Relaxed surfaces of CsSe4Sc4S2 (P2/m)

Miller indices refer to the conventional cell with roughly a = 6.6 Å, b = 3.9 Å, c = 11.8 Å, beta = 89.5°. A slab's termination, or an adsorbate's site, needn't be the most stable one. Unless it was free, the lattice is the bulk crystal's, which may come from another functional.

A (001) slab (2 Cs, 4 S, 8 Sc and 8 Se atoms), relaxed in r2SCAN:
22
Lattice="7.5966 0 0 3.7238 6.6213 0 0 0 28.1173" pbc="T T F"
Cs 0.039 0.023 8.518
Se 1.956 1.144 11.031
Se 5.708 1.145 11.027
Se 3.796 4.414 11.027
Se 7.594 4.442 10.989
Sc 3.831 2.241 12.51
Sc 7.623 2.259 12.463
Sc 5.705 5.537 12.463
Sc 9.473 5.541 12.468
S 0.05 0.029 14.051
S 3.855 0.026 14.059
S 1.912 3.347 14.059
S 5.718 3.344 14.067
Sc 1.937 1.133 15.607
Sc 7.615 4.454 15.649
Sc 5.741 1.115 15.654
Sc 3.786 4.457 15.654
Se 3.811 2.229 17.086
Se 7.656 2.229 17.09
Se 5.695 5.581 17.09
Se 9.493 5.553 17.129
Cs 5.728 3.35 19.599
